Relaxed surfaces of Hg2LiInS4 (I-4)

Miller indices refer to the conventional cell with roughly a = 5.8 Å, c = 11.5 Å. A slab's termination, or an adsorbate's site, needn't be the most stable one. Unless it was free, the lattice is the bulk crystal's, which may come from another functional.

A (102) slab (12 Hg, 6 In, 6 Li and 24 S atoms), relaxed in r2SCAN+rVV10 with the first 16 atoms held:
48
Lattice="5.7473 0 0 0 16.2993 0 0 0 24.6787" pbc="T T F"
S 4.281 14.336 11.245
In 0 0.022 11.343
S 4.418 2.103 11.345
Li 0 4.097 11.343
Hg 0 8.171 11.343
Hg 0 12.246 11.343
S 4.34 6.036 11.397
S 4.203 10.211 11.387
S 1.407 4.16 13.282
S 1.33 0.034 13.425
Hg 2.874 2.07 13.381
In 2.874 6.145 13.381
S 1.544 8.226 13.382
Li 2.874 10.22 13.381
S 1.467 12.159 13.434
Hg 2.874 14.294 13.381
S 4.072 14.276 6.985
S 4.453 1.945 7.112
S 4.366 6.032 7.061
S 4.166 9.994 7.235
Li 5.545 8.091 7.457
Hg 5.159 12.19 7.627
In 5.451 4.026 7.77
Hg 5.584 15.827 7.888
Hg 2.987 2.13 9.142
Hg 3.065 6.299 9.177
S 1.393 8.178 9.22
S 1.475 12.257 9.238
Li 2.91 14.202 9.159
In 2.854 10.185 9.281
S 1.462 4.141 9.423
S 1.613 16.259 9.451
S 4.424 10.21 15.199
S 4.41 2.032 15.434
S 4.463 14.348 15.407
Li 0.023 0.039 15.527
Hg 0.104 4.288 15.513
S 4.162 6.183 15.491
In 0.028 12.247 15.475
Hg 0.224 8.042 15.586
In 2.521 2.101 16.94
Hg 2.707 9.842 16.863
Hg 2.467 14.315 16.964
Li 2.585 6.178 17.336
S 1.413 12.154 17.491
S 1.356 0.112 17.577
S 1.422 4.101 17.642
S 1.308 8.15 17.802

A (102) slab (24 Hg, 12 In, 12 Li and 48 S atoms), relaxed in r2SCAN+rVV10 with the first 48 atoms held:
96
Lattice="11.4946 0 0 0 16.2993 0 0 0 26.5643" pbc="T T F"
S 4.281 14.336 11.245
S 10.028 14.336 11.245
In 0 0.022 11.343
In 5.747 0.022 11.343
S 4.418 2.103 11.345
S 10.165 2.103 11.345
Li 0 4.097 11.343
Li 5.747 4.097 11.343
Hg 0 8.171 11.343
Hg 5.747 8.171 11.343
Hg 0 12.246 11.343
Hg 5.747 12.246 11.343
S 4.34 6.036 11.397
S 10.088 6.036 11.397
S 4.203 10.211 11.387
S 9.951 10.211 11.387
S 1.407 4.16 13.282
S 7.154 4.16 13.282
S 1.33 0.034 13.425
S 7.077 0.034 13.425
Hg 2.874 2.07 13.381
Hg 8.621 2.07 13.381
In 2.874 6.145 13.381
In 8.621 6.145 13.381
S 1.544 8.226 13.382
S 7.291 8.226 13.382
Li 2.874 10.22 13.381
Li 8.621 10.22 13.381
S 1.467 12.159 13.434
S 7.214 12.159 13.434
Hg 2.874 14.294 13.381
Hg 8.621 14.294 13.381
S 4.281 10.283 15.32
S 10.028 10.283 15.32
Li 0 0.043 15.418
Li 5.747 0.043 15.418
Hg 0 4.118 15.418
Hg 5.747 4.118 15.418
Hg 0 8.193 15.418
Hg 5.747 8.193 15.418
In 0 12.268 15.418
In 5.747 12.268 15.418
S 4.418 14.349 15.42
S 10.165 14.349 15.42
S 4.34 1.983 15.471
S 10.088 1.983 15.471
S 4.203 6.157 15.462
S 9.951 6.157 15.462
S 4.122 14.154 6.985
S 9.849 14.311 7.025
S 10.164 2 7.117
S 4.248 5.918 7.085
S 10.079 6.052 7.068
S 4.114 9.912 7.216
S 9.927 10.035 7.223
Li 5.464 7.954 7.484
Li 11.265 8.1 7.458
Hg 5.243 12.014 7.665
Hg 10.932 12.223 7.656
In 11.2 4.082 7.806
Hg 11.302 15.981 7.864
In 5.004 3.815 7.999
Hg 5.733 15.426 8.017
Hg 3.232 1.986 8.87
Hg 8.708 2.273 9.152
Hg 2.928 6.177 9.216
Hg 8.753 6.258 9.19
S 1.366 8.163 9.221
S 7.12 8.185 9.196
S 7.251 12.258 9.237
Li 2.888 14.21 9.158
Li 8.712 14.215 9.181
S 7.076 4.146 9.33
In 2.84 10.146 9.291
In 8.62 10.157 9.273
S 1.497 12.249 9.255
S 1.656 0.023 9.41
S 1.438 4.025 9.447
S 7.381 16.276 9.452
Hg 2.465 14.444 16.942
In 2.443 2.143 16.977
In 8.18 2.084 16.971
Hg 2.486 10.363 16.965
Hg 8.06 14.233 17.016
Li 8.211 6.118 17.217
Li 2.572 6.125 17.276
S 7.166 12.038 17.379
S 7.022 0.086 17.523
Hg 9.04 9.226 17.542
S 1.243 0.162 17.563
S 1.337 4.149 17.607
S 7.069 4.082 17.598
S 6.943 8.067 17.622
S 1.196 12.387 17.603
S 1.194 8.321 17.693
S 11.133 8.856 18.936

A (103) slab (16 Hg, 8 In, 8 Li and 32 S atoms), relaxed in r2SCAN+rVV10 with the first 22 atoms held:
64
Lattice="10.7686 0 0 3.0674 11.0777 0 0 0 27.1392" pbc="T T F"
S 4.681 0.306 11.613
S 6.214 5.845 11.613
Hg 7.734 3.822 11.97
Hg 9.268 9.361 11.97
S 10.119 4.684 12.283
S 11.653 10.222 12.283
In 0.816 2.756 12.77
In 2.35 8.295 12.77
S 3.138 3.493 13.18
S 4.671 9.032 13.18
Li 4.667 1.69 13.57
Li 6.201 7.228 13.57
S 6.865 2.541 14.002
S 8.398 8.08 14.002
Hg 8.517 0.623 14.37
Hg 10.051 6.162 14.37
S 10.848 1.58 14.813
S 12.382 7.119 14.813
Hg 3.133 5.096 15.169
Hg 4.667 10.635 15.169
S 3.985 0.419 15.483
S 5.518 5.958 15.483
S 5.436 0.299 7.472
S 6.647 5.332 7.607
Hg 10.727 10.775 7.784
Hg 8.885 4.796 7.89
S 11.216 4.799 8.089
S 13.027 10.501 8.059
Li 7.72 9.501 8.567
S 3.681 3.309 9.022
S 5.407 8.847 8.964
Hg 0.991 2.87 9.333
Hg 2.489 8.519 9.294
In 6.836 6.879 9.464
In 5.41 1.669 9.565
S 9.111 7.915 9.823
S 7.746 2.309 9.959
Li 10.713 6.089 10.214
Li 9.272 0.517 10.332
S 2.237 6.744 10.845
S 0.733 1.115 10.942
Hg 4.129 4.678 10.959
Hg 5.631 10.175 11.018
In 6.849 3.965 15.991
In 8.467 9.546 15.968
S 9.267 4.614 16.294
S 10.834 10.243 16.373
Li 10.92 2.955 16.844
Li 12.442 8.515 16.86
S 3.945 9.253 17.22
S 2.391 3.832 17.307
Hg 4.124 1.761 17.682
Hg 5.723 7.063 17.743
Hg 8.093 1.122 17.839
Hg 9.995 6.292 17.83
S 8.003 8.197 17.985
S 6.324 2.894 18.144
In 1.054 0.114 18.627
In 2.797 5.713 18.788
S 10.179 1.825 18.901
S 11.773 7.349 18.978
Li 7.108 9.578 19.604
S 3.126 0.614 19.728
S 4.807 6.292 19.883

A (110) slab (6 Hg, 3 In, 3 Li and 12 S atoms), relaxed in r2SCAN+rVV10 with the first 8 atoms held:
24
Lattice="7.0641 0 0 -2.3881 6.6482 0 0 0 24.6513" pbc="T T F"
S 3.462 2.467 11.234
In 3.532 0 11.331
Hg -1.194 3.324 11.331
S -1.202 5.88 11.428
S 2.408 5.878 13.308
Li 0 0 13.363
S -0.042 2.395 13.417
Hg 2.338 3.324 13.363
S 3.431 2.724 7.015
S -1.286 5.941 7.068
Hg 3.32 0.407 7.74
In 5.543 3.623 7.708
S 0.08 2.571 9.152
Li 2.375 3.308 9.207
S 2.285 5.717 9.29
Hg -0.001 0.005 9.362
S 3.621 2.359 15.328
S -1.383 5.862 15.311
In -1.219 3.438 15.396
Hg 1.011 6.358 15.67
Li 2.363 3.298 17.061
Hg 6.263 0.57 17.341
S 0.071 2.751 17.373
S 2.254 5.568 17.64

A (101) slab (12 Hg, 6 In, 6 Li and 24 S atoms), relaxed in r2SCAN+rVV10 with the first 22 atoms held:
48
Lattice="5.7473 0 0 0 12.9063 0 0 0 29.778" pbc="T T F"
S 1.33 1.976 11.714
S 4.203 8.429 11.714
Hg 2.874 0.027 12.316
Hg 0 6.481 12.316
S 4.34 4.471 13.041
S 1.467 10.924 13.041
Li 0 2.614 13.602
Li 2.874 9.067 13.602
S 4.418 0.723 14.233
S 1.544 7.176 14.233
In 2.874 5.201 14.889
In 0 11.654 14.889
S 1.407 3.287 15.422
S 4.281 9.74 15.422
Hg 2.874 1.335 16.175
Hg 0 7.788 16.175
S 4.203 5.87 16.86
S 1.33 12.323 16.86
Hg 0 3.921 17.462
Hg 2.874 10.374 17.462
S 4.34 1.912 18.187
S 1.467 8.365 18.187
S 3.984 6.793 7.674
S 1.148 0.469 7.786
Li 0.44 7.318 8.048
Hg 2.829 2.007 8.236
Li 2.517 11.536 8.671
S 1.45 9.462 8.916
S 4.538 3.346 9.104
In 3.071 7.676 9.639
In 5.678 1.22 9.834
S 1.31 5.896 10.252
S 4.242 12.181 10.311
Hg 0.164 10.141 10.885
Hg 2.83 4.087 10.97
Li 0.111 0.089 18.786
Li 2.95 6.614 18.769
S 1.591 4.634 19.388
S 4.497 11.052 19.405
In 2.876 2.619 20.01
In 0.034 8.961 20.12
S 1.667 0.565 20.694
Hg 5.44 5.415 20.697
S 4.048 7.335 20.802
Hg 2.824 10.572 21.011
Hg 5.728 1.867 21.611
S 4.088 3.458 22.059
S 1.064 9.701 22.221

A (110) slab (12 Hg, 6 In, 6 Li and 24 S atoms), relaxed in r2SCAN+rVV10 with the first 24 atoms held:
48
Lattice="8.1279 0 0 0 11.556 0 0 0 26.6409" pbc="T T F"
S 2.129 1.412 11.234
S 6.193 7.19 11.234
Hg 0 0 11.288
Li 4.064 0 11.288
S 5.999 1.412 11.343
Li 0 5.778 11.288
Hg 4.064 5.778 11.288
S 1.935 7.19 11.343
S 8.073 4.366 13.224
S 4.009 10.144 13.224
Hg 2.032 2.889 13.32
In 6.096 2.889 13.32
In 2.032 8.667 13.32
Hg 6.096 8.667 13.32
S 4.118 4.366 13.417
S 0.055 10.144 13.417
S 6.193 1.412 15.298
S 2.129 7.19 15.298
Li 0 0 15.352
Hg 4.064 0 15.352
S 1.935 1.412 15.407
Hg 0 5.778 15.352
Li 4.064 5.778 15.352
S 5.999 7.19 15.407
S 6.391 1.626 7.033
Hg 4.106 1.379 7.148
S 1.81 1.689 7.265
Li 0.015 0.188 7.51
S 4.314 10.309 9.001
Hg 6.32 3.08 9.108
S 0.216 10.028 9.136
S 4.068 4.417 9.194
In 1.975 3.082 9.314
S 0.111 4.621 9.312
In 6.239 9.052 9.723
Hg 2.582 8.915 9.82
Hg 5.546 3.137 16.821
In 1.889 3.274 16.918
In 6.153 8.861 17.326
S 8.017 10.399 17.329
S 4.06 10.195 17.447
S 7.912 4.25 17.504
Hg 1.808 8.858 17.533
S 3.814 4.531 17.64
Li 8.113 5.966 19.131
S 6.318 7.467 19.376
Hg 4.022 7.157 19.493
S 1.737 7.404 19.608
